Relaxed structures from a DFT study of interstitial H in amorphous In-Ga oxide (In:Ga = 3:1)

They can include metastable forms and reference structures, such as a clean host or a free molecule. Learned potentials proposed many of the starting structures, and made any amorphous part.

A periodic cell (Ga18HIn54O108, charge +1), relaxed in HSE06:
181
Lattice="13.2113 0 0 0 13.2113 0 0 0 13.2113" pbc="T T T"
In 5.074 2.734 0.044
In 6.216 7.641 0.144
O 12.394 11.537 0.23
O 1.81 12.067 0.207
O 11.633 1.135 0.426
O 1.015 1.453 0.613
O 3.043 3.64 0.589
O 9.586 3.624 0.596
O 12.169 8.805 0.566
In 8.525 9.976 0.65
In 7.786 0.497 0.768
O 7.624 6.112 0.765
In 5.448 11.187 0.763
O 1.599 6.958 1.119
O 12.194 5.519 1.181
In 0.727 10.54 1.237
In 2.771 0.353 1.256
In 3.288 8.276 1.294
In 10.875 12.401 1.338
O 5.847 4.04 1.42
O 7.338 11.714 1.545
O 4.999 7.044 1.818
Ga 12.874 1.706 1.865
O 10.173 7.221 1.906
O 7.554 8.445 1.919
O 4.805 9.653 1.884
O 6.69 1.601 2.126
O 9.3 0.212 2.236
Ga 0.333 6.238 2.223
O 4.41 12.457 2.158
Ga 2.651 3.441 2.33
In 10.7 4.567 2.277
Ga 8.435 6.757 2.291
O 9.804 10.586 2.276
Ga 5.064 5.352 2.453
In 11.232 9.001 2.582
O 2.236 9.862 2.584
O 12.189 0.185 2.843
O 3.612 1.825 2.751
O 11.65 2.787 2.795
O 8.787 4.939 2.945
In 7.283 3.41 3.008
O 12.794 10.395 3.042
O 1.082 2.634 3.058
O 3.405 4.912 3.104
O 12.846 7.678 3.188
O 1.755 12.782 3.21
In 6.109 9.017 3.326
Ga 8.538 11.857 3.295
In 5.43 0.619 3.47
In 3.316 11.329 3.722
O 0.765 5.299 3.77
O 6.206 5.005 3.884
In 10.569 1.136 3.966
In 1.134 8.92 4.135
In 13.188 12.06 4.182
In 2.306 1.276 4.332
O 8.828 2.42 4.287
O 8.432 7.156 4.274
O 2.956 7.829 4.277
O 11.214 5.047 4.415
O 7.11 12.709 4.358
H 9.077 6.468 4.496
O 7.876 10.065 4.465
O 9.878 12.36 4.498
In 12.994 3.588 4.588
O 10.753 8.646 4.644
O 4.929 10.394 4.687
In 2.533 5.822 4.83
O 5.984 2.191 4.853
O 5.856 7.781 4.919
O 3.889 -0.001 4.99
In 11.962 6.932 5.015
Ga 9.022 8.781 5.153
O 1.45 10.8 5.226
O 11.443 2.459 5.542
O 3.085 3.824 5.604
In 9.791 3.869 5.551
In 6.809 6.109 5.557
In 7.698 1.198 5.737
O 0.57 7.621 5.721
O 1.102 1.971 5.8
In 4.236 8.626 5.832
O 12.214 12.88 5.762
Ga 4.824 3.211 5.859
In 6.703 11.129 5.939
O 8.705 5.519 6.44
In 10.311 12.072 6.479
O 0.513 4.457 6.567
O 5.82 4.537 6.613
O 3.275 6.659 6.721
O 9.367 0.618 6.838
O 8.513 2.899 7.031
O 11.347 6.327 6.952
O 8.948 8.386 6.951
O 6.337 13.058 6.954
In 4.281 0.097 7.097
In 12.751 1.189 7.065
Ga 1.949 3.268 7.122
O 4.174 2.119 7.268
O 5.709 9.753 7.268
In 1.394 10.948 7.322
O 3.039 9.323 7.377
O 8.337 11.231 7.443
In 1.6 7.832 7.48
O 6.344 6.827 7.663
Ga 9.735 6.856 7.713
Ga 12.68 5.353 7.762
O 11.24 10.914 7.833
O 3.208 11.812 7.855
In 4.58 5.649 8.004
In 7.66 4.459 8.132
O 0.479 12.672 8.239
Ga 9.593 1.81 8.315
O 0.379 9.37 8.264
O 1.03 2.127 8.417
Ga 6.504 8.474 8.384
O 11.423 1.805 8.531
O 2.961 4.219 8.519
In 9.584 9.846 8.582
O 0.585 6.507 8.736
Ga 4.158 10.336 8.701
In 7.223 12.604 8.843
O 11.888 4.505 9.126
O 8.903 5.931 9.14
O 5.89 4.276 9.192
O 10.512 7.951 9.204
In 4.392 2.678 9.348
O 8.793 0.629 9.539
O 5.364 11.632 9.465
Ga 1.571 0.426 9.555
O 8.821 3.222 9.585
O 7.845 9.007 9.578
In 12.403 11.437 9.608
O 3.369 0.845 9.729
In 12.569 8.102 9.727
O 5.231 8.85 9.72
O 6.038 1.283 9.762
In 12.785 2.788 9.996
O 4.087 6.318 9.997
In 2.057 5.488 10.095
O 3.03 9.77 10.153
In 10.23 4.593 10.312
O 10.33 10.697 10.344
O 1.185 12.127 10.683
In 8.737 7.472 10.783
Ga 3.708 8.081 10.794
O 7.599 11.93 10.838
In 7.635 2.006 10.927
O 12.84 9.767 10.94
In 6.351 10.292 10.863
O 11.695 12.937 10.923
O 0.826 1.439 11.024
In 5.657 5.182 11.048
O 1.931 7.361 10.955
In 4.857 0.115 11.13
O 1.072 4.046 11.055
In 9.626 12.56 11.082
O 11.224 3.116 11.4
O 4.301 3.554 11.353
O 6.82 6.824 11.46
O 12.309 6.997 11.553
In 2.47 10.91 11.741
O 9.602 5.775 11.928
O 7.134 3.841 11.975
O 4.583 11.496 12.128
In 2.115 2.694 12.22
In 11.222 10.061 12.211
In 0.049 13.181 12.339
O 9.055 1.155 12.36
O 9.602 8.572 12.449
O 6.327 1.089 12.528
In 0.721 7.772 12.577
O 4.293 8.018 12.551
O 3.645 1.175 12.7
Ga 10.478 2.294 12.82
O 6.725 9.682 12.807
Ga 8.341 4.773 12.992
O 9.723 11.498 12.96
O 1.893 9.401 13.109
In 10.99 6.967 13.18

A periodic cell (Ga18HIn54O108, charge +1), relaxed in r2SCAN:
181
Lattice="13.2113 0 0 0 13.2113 0 0 0 13.2113" pbc="T T T"
In 5.136 2.692 0.075
In 6.231 7.623 0.175
O 12.38 11.551 0.224
O 1.786 12.069 0.166
O 11.641 1.16 0.435
O 1.027 1.475 0.602
O 3.101 3.639 0.563
O 9.552 3.565 0.56
O 12.18 8.804 0.589
In 8.52 9.974 0.634
In 7.815 0.456 0.735
O 7.635 6.118 0.813
In 5.442 11.155 0.75
In 2.771 0.346 1.235
O 12.175 5.489 1.196
O 1.572 6.934 1.164
In 0.705 10.528 1.223
O 5.814 4.075 1.447
In 3.279 8.256 1.357
In 10.869 12.416 1.353
O 7.334 11.695 1.55
Ga 12.883 1.739 1.857
O 5.029 7.074 1.906
O 10.162 7.215 1.935
O 7.552 8.466 1.874
O 4.774 9.674 1.946
O 6.646 1.602 2.026
O 4.418 12.46 2.125
O 9.288 0.217 2.247
In 10.643 4.484 2.193
Ga 2.698 3.443 2.295
Ga 0.28 6.238 2.258
O 9.805 10.589 2.251
Ga 8.422 6.762 2.389
Ga 5.026 5.364 2.509
In 11.205 9.014 2.604
O 2.218 9.883 2.58
O 3.668 1.843 2.733
O 12.203 0.222 2.831
O 11.713 2.839 2.883
O 8.732 4.852 2.888
O 1.139 2.644 3.037
In 7.236 3.371 3.018
O 12.779 10.424 3.048
O 3.297 4.988 3.063
O 12.836 7.711 3.208
O 1.785 12.797 3.179
In 6.131 8.952 3.336
Ga 8.523 11.813 3.285
In 5.457 0.597 3.44
In 3.357 11.317 3.687
O 0.579 5.355 3.894
O 6.096 4.913 3.968
In 10.619 1.088 4.089
In 1.124 8.967 4.139
H 9.961 5.856 4.228
O 8.364 7.131 4.25
O 2.925 7.826 4.235
In 13.208 12.103 4.168
In 2.379 1.274 4.323
O 8.862 2.38 4.309
O 7.116 12.706 4.347
O 10.807 5.366 4.36
O 7.864 10.056 4.444
O 9.887 12.285 4.467
In 13.138 3.496 4.624
O 10.747 8.724 4.68
O 4.929 10.38 4.708
O 6.013 2.19 4.809
In 2.472 5.843 4.863
O 5.793 7.725 4.933
O 3.928 13.191 4.988
In 11.988 7.05 5.076
Ga 8.97 8.667 5.095
O 1.436 10.852 5.226
O 3.104 3.844 5.548
In 6.919 6.119 5.512
O 11.479 2.646 5.607
In 9.73 3.823 5.636
O 12.124 13.062 5.636
In 7.699 1.168 5.748
O 1.127 1.96 5.781
Ga 4.874 3.279 5.782
O 0.604 7.699 5.775
In 4.21 8.613 5.826
In 6.694 11.109 5.92
O 8.743 5.468 6.542
In 10.298 12.026 6.453
O 0.61 4.475 6.572
O 5.871 4.544 6.632
O 9.495 0.669 6.739
O 3.267 6.68 6.743
O 11.384 6.301 6.947
O 8.945 8.353 6.943
O 6.346 13.06 6.947
In 4.285 0.128 7.123
In 12.761 1.199 7.089
O 8.422 2.836 7.083
Ga 2.041 3.251 7.123
O 4.141 2.17 7.203
O 5.713 9.751 7.291
In 1.415 10.954 7.319
O 3.033 9.351 7.37
O 8.36 11.242 7.425
In 1.616 7.856 7.561
O 6.407 6.809 7.682
Ga 9.752 6.829 7.713
Ga 12.722 5.328 7.755
O 11.292 10.897 7.784
O 3.223 11.819 7.87
In 4.618 5.669 7.998
In 7.651 4.469 8.179
O 0.477 12.693 8.18
Ga 9.606 1.802 8.304
O 0.381 9.418 8.343
O 1.069 2.132 8.403
Ga 6.536 8.464 8.383
O 2.992 4.233 8.516
In 9.618 9.819 8.542
O 11.434 1.808 8.554
Ga 4.18 10.325 8.694
O 0.589 6.498 8.757
In 7.226 12.589 8.836
O 11.906 4.493 9.111
O 5.888 4.283 9.236
O 8.927 5.939 9.184
O 10.546 7.937 9.186
In 4.415 2.682 9.322
Ga 1.595 0.412 9.515
O 8.816 0.607 9.491
O 5.367 11.634 9.469
O 8.85 3.225 9.614
O 7.872 9.02 9.58
In 12.459 11.378 9.598
O 3.401 0.824 9.651
O 6.056 1.274 9.715
O 5.247 8.827 9.723
In 12.58 8.069 9.778
In 12.816 2.783 10.001
O 4.087 6.325 10.003
In 2.069 5.483 10.102
O 3.032 9.738 10.132
In 10.265 4.613 10.339
O 10.395 10.672 10.311
O 1.197 12.094 10.61
In 8.732 7.462 10.791
Ga 3.718 8.071 10.816
O 7.627 11.918 10.829
In 7.64 1.999 10.91
In 6.366 10.278 10.856
O 11.734 12.936 10.891
O 0.882 1.42 11.003
O 1.917 7.368 10.963
O 12.897 9.722 11.022
In 9.662 12.548 11.043
In 4.864 0.087 11.102
O 1.066 4.049 11.066
In 5.613 5.178 11.099
O 4.268 3.515 11.343
O 11.274 3.13 11.413
O 6.819 6.807 11.476
O 12.29 6.936 11.58
In 2.457 10.877 11.725
O 7.075 3.806 12.032
O 9.579 5.757 11.967
O 4.57 11.459 12.107
In 2.18 2.697 12.183
In 11.227 10.062 12.224
O 9.08 1.13 12.31
In 0.065 13.19 12.331
O 9.605 8.574 12.442
O 6.352 1.039 12.48
In 0.707 7.762 12.603
O 4.287 7.949 12.585
O 3.673 1.144 12.682
Ga 10.482 2.272 12.779
O 6.705 9.674 12.8
O 9.714 11.515 12.942
Ga 8.298 4.768 13.022
O 1.92 9.378 13.131
In 10.961 6.961 13.209

A periodic cell (Ga18HIn54O108, charge +1), relaxed in HSE06:
181
Lattice="13.2113 0 0 0 13.2113 0 0 0 13.2113" pbc="T T T"
In 5.094 2.729 0.028
In 6.235 7.631 0.173
O 12.386 11.552 0.237
O 1.794 12.057 0.188
O 11.638 1.153 0.432
O 9.573 3.576 0.531
O 1.023 1.453 0.61
O 3.06 3.64 0.562
O 12.18 8.821 0.587
In 8.522 9.975 0.638
In 7.798 0.479 0.748
O 7.635 6.115 0.812
In 5.449 11.146 0.762
In 2.777 0.335 1.237
O 12.172 5.522 1.208
O 1.571 6.95 1.18
In 0.708 10.522 1.228
In 3.288 8.263 1.33
In 10.865 12.414 1.34
O 5.818 4.035 1.425
O 7.334 11.713 1.53
Ga 12.88 1.717 1.858
O 5.001 7.042 1.853
O 10.151 7.267 1.908
O 7.535 8.47 1.869
O 4.789 9.658 1.945
O 6.696 1.591 2.098
O 4.419 12.452 2.137
O 9.295 0.213 2.233
In 10.669 4.466 2.165
Ga 2.701 3.426 2.301
Ga 0.282 6.25 2.278
O 9.796 10.601 2.256
Ga 8.433 6.766 2.378
Ga 5.055 5.346 2.478
In 11.21 9.027 2.598
O 2.221 9.868 2.588
O 3.651 1.818 2.731
O 12.191 0.215 2.841
O 11.727 2.837 2.861
O 8.781 4.853 2.856
O 1.142 2.633 3.047
In 7.272 3.382 2.998
O 12.787 10.422 3.047
O 3.355 4.936 3.087
O 12.825 7.707 3.229
O 1.778 12.782 3.195
In 6.14 8.963 3.347
Ga 8.529 11.847 3.275
In 5.452 0.605 3.449
In 3.354 11.311 3.68
O 6.176 4.94 3.905
O 0.633 5.334 3.886
In 10.622 1.099 4.079
In 1.118 8.964 4.147
H 9.98 5.833 4.188
O 8.35 7.135 4.237
In 13.201 12.092 4.175
In 2.359 1.26 4.318
O 8.865 2.386 4.31
O 2.896 7.816 4.284
O 10.827 5.371 4.359
O 7.111 12.7 4.351
O 7.845 10.045 4.456
O 9.872 12.32 4.481
In 13.145 3.499 4.626
O 10.726 8.736 4.661
O 4.914 10.38 4.712
O 5.999 2.174 4.844
In 2.52 5.815 4.847
O 5.763 7.714 4.91
O 3.916 13.198 4.979
In 11.948 7.085 5.094
Ga 8.957 8.661 5.09
O 1.42 10.846 5.241
In 6.908 6.122 5.494
O 11.471 2.644 5.565
O 3.104 3.824 5.588
In 9.733 3.825 5.626
In 7.701 1.167 5.738
O 12.134 13.045 5.652
O 1.121 1.956 5.78
Ga 4.863 3.235 5.837
O 0.537 7.761 5.79
In 4.208 8.617 5.827
In 6.703 11.104 5.927
O 8.729 5.462 6.526
In 10.29 12.037 6.457
O 0.579 4.458 6.594
O 5.85 4.559 6.6
O 3.245 6.662 6.743
O 9.461 0.655 6.76
O 8.962 8.35 6.935
O 11.372 6.293 6.951
O 6.351 13.044 6.951
In 4.297 0.102 7.083
In 12.778 1.177 7.096
O 8.438 2.841 7.071
Ga 2.013 3.261 7.14
O 4.167 2.131 7.245
O 5.716 9.752 7.285
In 1.426 10.948 7.328
O 3.041 9.337 7.38
O 8.357 11.236 7.433
In 1.604 7.857 7.531
O 6.383 6.82 7.663
Ga 9.745 6.829 7.715
Ga 12.713 5.342 7.772
O 11.272 10.912 7.792
O 3.232 11.821 7.868
In 4.611 5.666 7.982
In 7.656 4.461 8.156
O 0.486 12.678 8.207
Ga 9.602 1.795 8.305
O 0.397 9.417 8.341
O 1.063 2.12 8.408
Ga 6.525 8.464 8.381
O 11.436 1.818 8.526
O 2.996 4.224 8.522
In 9.614 9.819 8.542
Ga 4.182 10.328 8.707
O 0.594 6.514 8.758
In 7.223 12.587 8.841
O 11.906 4.508 9.133
O 5.891 4.277 9.198
O 8.922 5.932 9.175
O 10.547 7.939 9.184
In 4.413 2.674 9.34
Ga 1.593 0.411 9.546
O 8.807 0.607 9.501
O 5.372 11.628 9.483
O 8.843 3.218 9.599
O 7.872 9.003 9.57
In 12.437 11.388 9.595
O 3.384 0.845 9.724
O 6.051 1.272 9.749
O 5.253 8.838 9.726
In 12.576 8.086 9.77
In 12.81 2.79 9.99
O 4.101 6.325 9.99
In 2.086 5.483 10.099
O 3.048 9.746 10.156
In 10.247 4.597 10.33
O 10.37 10.674 10.307
O 1.201 12.104 10.649
In 8.738 7.465 10.786
Ga 3.727 8.071 10.817
O 7.625 11.913 10.822
In 7.642 2.002 10.915
In 6.376 10.277 10.854
O 11.719 12.912 10.904
O 0.84 1.422 11.014
O 1.092 4.034 11.041
O 1.947 7.34 10.993
O 12.864 9.748 10.986
In 9.648 12.535 11.047
In 4.864 0.1 11.126
In 5.653 5.184 11.053
O 4.301 3.547 11.341
O 11.256 3.111 11.389
O 6.831 6.81 11.484
O 12.308 6.98 11.59
In 2.47 10.885 11.739
O 7.12 3.836 11.987
O 9.602 5.771 11.951
O 4.569 11.492 12.137
In 2.136 2.681 12.203
In 11.227 10.067 12.216
O 9.066 1.122 12.318
In 0.06 13.168 12.329
O 9.608 8.581 12.43
O 6.341 1.083 12.508
In 0.727 7.746 12.612
O 4.305 7.996 12.579
O 3.656 1.166 12.693
Ga 10.481 2.257 12.766
O 6.715 9.684 12.795
O 9.727 11.495 12.94
Ga 8.319 4.787 13.007
O 1.906 9.381 13.125
In 10.968 6.99 13.203

A periodic cell (Ga18HIn54O108, charge +1), relaxed in r2SCAN:
181
Lattice="13.2113 0 0 0 13.2113 0 0 0 13.2113" pbc="T T T"
In 5.122 2.67 0.065
In 6.254 7.653 0.177
O 12.381 11.54 0.224
O 1.785 12.09 0.173
O 11.655 1.137 0.411
O 1.032 1.491 0.603
O 3.131 3.599 0.61
O 9.631 3.632 0.615
O 12.165 8.791 0.582
In 8.525 9.989 0.626
In 7.8 0.515 0.758
In 5.45 11.178 0.762
O 7.576 5.934 0.897
H 6.481 4.895 1.064
O 1.621 6.967 1.123
O 12.238 5.488 1.162
In 0.717 10.549 1.231
In 2.764 0.363 1.251
In 3.295 8.309 1.349
In 10.86 12.416 1.345
O 5.749 4.267 1.37
O 7.339 11.734 1.551
O 7.579 8.408 1.801
Ga 12.879 1.722 1.858
O 5.044 7.106 1.912
O 10.17 7.097 1.938
O 6.569 1.75 1.981
O 4.824 9.686 1.968
O 4.422 12.486 2.131
O 9.277 0.24 2.24
Ga 0.349 6.239 2.218
Ga 2.646 3.451 2.337
In 10.715 4.591 2.302
O 9.805 10.581 2.252
Ga 8.437 6.699 2.448
In 11.203 8.983 2.578
O 2.227 9.887 2.581
Ga 4.972 5.468 2.652
O 12.206 0.178 2.816
O 3.646 1.86 2.769
O 11.657 2.777 2.82
O 1.094 2.629 3.054
O 8.791 4.848 3.084
O 3.312 4.961 3.125
O 12.781 10.387 3.05
In 7.302 3.35 3.152
O 12.823 7.67 3.178
O 1.784 12.792 3.188
In 6.182 8.895 3.341
Ga 8.5 11.837 3.284
In 5.428 0.644 3.45
In 3.36 11.323 3.699
O 0.737 5.299 3.765
O 6.15 4.93 3.946
In 10.63 1.099 4.053
In 1.084 8.939 4.131
O 8.163 7.288 4.205
O 2.882 7.829 4.247
In 13.208 12.074 4.166
In 2.329 1.283 4.347
O 8.853 2.35 4.313
O 7.091 12.754 4.326
O 11.256 5.035 4.412
O 7.848 10.098 4.428
O 9.858 12.319 4.47
In 12.996 3.587 4.587
O 10.718 8.66 4.632
O 4.931 10.388 4.715
O 6.027 2.227 4.816
In 2.426 5.85 4.913
O 5.642 7.647 4.88
O 3.912 0.007 5.002
In 11.911 6.942 5.005
Ga 8.959 8.702 5.086
O 1.438 10.822 5.222
In 9.769 3.926 5.501
In 6.899 6.166 5.533
O 11.445 2.507 5.598
O 3.106 3.849 5.595
O 0.545 7.617 5.739
O 12.149 12.978 5.668
In 7.715 1.179 5.767
O 1.104 1.996 5.8
Ga 4.863 3.271 5.827
In 4.166 8.643 5.82
In 6.668 11.135 5.914
In 10.302 12.029 6.446
O 0.584 4.52 6.546
O 8.733 5.524 6.495
O 5.869 4.566 6.623
O 9.432 0.619 6.821
O 3.237 6.69 6.768
O 8.923 8.388 6.93
O 6.343 13.073 6.945
O 8.503 2.889 7.027
O 11.354 6.349 6.96
In 4.28 0.134 7.138
In 12.729 1.221 7.059
Ga 1.984 3.282 7.118
O 4.209 2.168 7.238
O 5.687 9.761 7.286
In 1.394 10.978 7.312
O 3.001 9.361 7.378
O 8.333 11.236 7.42
In 1.565 7.872 7.516
Ga 12.701 5.372 7.736
O 6.389 6.839 7.673
Ga 9.716 6.853 7.691
O 11.272 10.898 7.795
O 3.208 11.828 7.869
In 4.608 5.683 8.001
In 7.66 4.468 8.131
O 0.465 12.712 8.186
Ga 9.612 1.829 8.295
O 0.352 9.432 8.319
O 1.05 2.155 8.411
Ga 6.523 8.489 8.38
O 2.982 4.241 8.521
In 9.595 9.846 8.547
O 11.433 1.816 8.565
Ga 4.164 10.34 8.69
O 0.576 6.521 8.758
In 7.245 12.61 8.827
O 11.922 4.507 9.099
O 5.905 4.295 9.226
O 8.907 5.95 9.164
O 10.508 7.956 9.205
In 4.415 2.7 9.335
Ga 1.581 0.437 9.513
O 8.815 0.645 9.519
O 5.365 11.652 9.457
O 8.829 3.245 9.596
O 7.857 9.038 9.581
In 12.445 11.4 9.594
O 3.391 0.841 9.652
O 6.055 1.291 9.731
O 5.25 8.836 9.734
In 12.558 8.092 9.755
In 12.814 2.798 10.003
O 4.115 6.325 10.021
In 2.067 5.501 10.091
O 3.04 9.759 10.14
In 10.264 4.618 10.287
O 10.377 10.689 10.321
O 1.191 12.115 10.614
In 8.768 7.498 10.769
Ga 3.735 8.085 10.816
O 7.624 11.942 10.825
In 7.651 2.01 10.913
In 6.358 10.307 10.854
O 11.728 12.945 10.893
O 0.874 1.437 11.011
O 1.949 7.381 10.954
O 12.89 9.735 11.008
In 4.861 0.091 11.087
O 1.081 4.066 11.08
In 5.655 5.188 11.089
In 9.658 12.576 11.056
O 11.253 3.15 11.406
O 4.309 3.529 11.37
O 6.886 6.792 11.539
O 12.32 6.953 11.556
In 2.462 10.91 11.722
O 9.627 5.787 11.933
O 7.116 3.817 12.072
O 4.578 11.475 12.113
In 2.167 2.706 12.206
In 11.226 10.067 12.22
O 9.081 1.181 12.346
In 0.058 13.196 12.331
O 6.348 1.047 12.49
O 9.617 8.567 12.458
In 0.73 7.79 12.575
O 4.314 7.984 12.589
O 3.661 1.141 12.675
Ga 10.508 2.31 12.817
O 6.713 9.709 12.797
O 9.715 11.525 12.94
Ga 8.428 4.772 12.963
O 1.924 9.411 13.12
In 11.016 6.944 13.201

A periodic cell (Ga18HIn54O108, charge +1), relaxed in HSE06:
181
Lattice="13.2113 0 0 0 13.2113 0 0 0 13.2113" pbc="T T T"
In 5.064 2.705 0.012
In 6.257 7.657 0.172
O 12.381 11.541 0.235
O 1.789 12.072 0.201
O 11.646 1.132 0.413
O 1.02 1.465 0.613
O 3.074 3.601 0.603
O 9.658 3.647 0.591
O 12.162 8.809 0.583
In 8.526 9.99 0.629
In 7.782 0.549 0.779
In 5.462 11.179 0.77
O 7.577 5.933 0.888
H 6.463 4.865 1.007
O 1.627 6.976 1.141
In 2.766 0.353 1.25
O 12.233 5.518 1.18
In 0.708 10.534 1.233
O 5.714 4.269 1.297
In 3.303 8.325 1.328
In 10.854 12.414 1.336
O 7.34 11.76 1.533
O 7.561 8.414 1.793
Ga 12.87 1.702 1.863
O 5.024 7.103 1.887
O 10.157 7.14 1.912
O 6.608 1.764 2.044
O 4.826 9.697 1.977
O 4.428 12.492 2.135
O 9.283 0.238 2.234
Ga 0.352 6.25 2.236
Ga 2.639 3.44 2.34
In 10.734 4.578 2.291
O 9.795 10.589 2.258
Ga 8.442 6.695 2.434
Ga 4.986 5.458 2.608
In 11.206 8.989 2.575
O 2.223 9.872 2.586
O 12.196 0.168 2.826
O 3.626 1.843 2.76
O 11.661 2.773 2.81
O 8.824 4.847 3.047
O 1.089 2.621 3.063
O 3.354 4.919 3.141
O 12.785 10.385 3.05
In 7.339 3.356 3.176
O 12.823 7.672 3.191
O 1.785 12.774 3.208
In 6.183 8.897 3.341
Ga 8.507 11.859 3.281
In 5.429 0.658 3.455
In 3.37 11.311 3.672
O 0.775 5.288 3.764
O 6.201 4.957 3.881
In 10.63 1.108 4.035
In 1.082 8.937 4.145
O 8.152 7.284 4.19
In 13.206 12.06 4.174
In 2.316 1.27 4.338
O 8.868 2.36 4.332
O 2.867 7.827 4.294
O 7.09 12.755 4.328
O 11.273 5.031 4.412
O 7.838 10.09 4.435
O 9.846 12.352 4.488
In 13.004 3.592 4.591
O 10.703 8.642 4.611
O 4.917 10.395 4.724
O 6.032 2.225 4.839
In 2.47 5.832 4.899
O 5.64 7.66 4.876
O 3.914 0.024 4.987
In 11.897 6.947 5.011
Ga 8.951 8.691 5.077
O 1.416 10.808 5.242
In 9.797 3.92 5.518
In 6.89 6.168 5.514
O 11.456 2.492 5.573
O 3.111 3.835 5.626
O 0.504 7.643 5.746
O 12.168 12.952 5.691
In 7.721 1.172 5.765
O 1.114 1.986 5.803
In 4.17 8.653 5.825
Ga 4.86 3.242 5.864
In 6.679 11.125 5.921
O 8.723 5.515 6.477
In 10.302 12.045 6.454
O 0.559 4.5 6.566
O 5.859 4.58 6.592
O 9.399 0.604 6.849
O 3.226 6.67 6.767
O 8.942 8.385 6.92
O 6.348 13.055 6.948
O 8.526 2.892 7.022
O 11.342 6.326 6.957
In 4.291 0.11 7.093
In 12.746 1.206 7.058
Ga 1.965 3.286 7.128
O 4.244 2.133 7.267
O 5.691 9.765 7.285
In 1.402 10.967 7.326
O 3.013 9.345 7.392
O 8.329 11.231 7.431
In 1.562 7.862 7.49
O 6.371 6.849 7.655
Ga 9.715 6.852 7.69
Ga 12.698 5.38 7.754
O 11.253 10.911 7.804
O 3.217 11.831 7.862
In 4.609 5.679 7.987
In 7.669 4.462 8.109
O 0.473 12.693 8.217
Ga 9.609 1.82 8.306
O 0.368 9.413 8.302
O 1.043 2.143 8.413
Ga 6.512 8.489 8.38
O 11.436 1.815 8.541
O 2.992 4.229 8.524
In 9.59 9.843 8.547
Ga 4.165 10.344 8.702
O 0.584 6.529 8.761
In 7.241 12.605 8.833
O 11.916 4.516 9.115
O 5.913 4.291 9.189
O 8.907 5.944 9.153
O 10.512 7.956 9.2
In 4.416 2.692 9.347
Ga 1.576 0.437 9.542
O 8.802 0.643 9.535
O 5.366 11.648 9.472
O 8.827 3.236 9.582
O 7.857 9.022 9.573
In 12.412 11.422 9.591
O 3.374 0.863 9.714
In 12.559 8.11 9.745
O 5.255 8.849 9.74
O 6.049 1.291 9.768
In 12.803 2.801 9.989
O 4.134 6.325 10.007
In 2.092 5.494 10.088
O 3.055 9.766 10.166
In 10.248 4.604 10.28
O 10.341 10.694 10.318
O 1.196 12.128 10.657
In 8.776 7.5 10.764
Ga 3.746 8.084 10.819
O 7.612 11.942 10.824
In 7.651 2.016 10.922
In 6.364 10.307 10.855
O 11.705 12.925 10.911
O 0.825 1.438 11.02
In 5.698 5.194 11.045
O 1.981 7.348 10.981
O 12.851 9.772 10.96
In 4.857 0.103 11.105
O 1.101 4.052 11.053
In 9.637 12.564 11.066
O 11.236 3.13 11.384
O 4.341 3.567 11.357
O 6.894 6.802 11.541
O 12.338 7.004 11.568
In 2.47 10.917 11.738
O 9.65 5.802 11.916
O 7.168 3.848 12.02
O 4.574 11.508 12.142
In 2.105 2.688 12.226
In 11.224 10.071 12.208
In 0.048 13.173 12.331
O 9.063 1.176 12.359
O 9.62 8.575 12.446
O 6.328 1.098 12.524
In 0.757 7.759 12.586
O 4.328 8.022 12.591
O 3.632 1.162 12.679
Ga 10.504 2.299 12.807
O 6.718 9.72 12.796
O 9.725 11.506 12.942
Ga 8.45 4.791 12.954
O 1.904 9.408 13.113
In 11.021 6.972 13.197
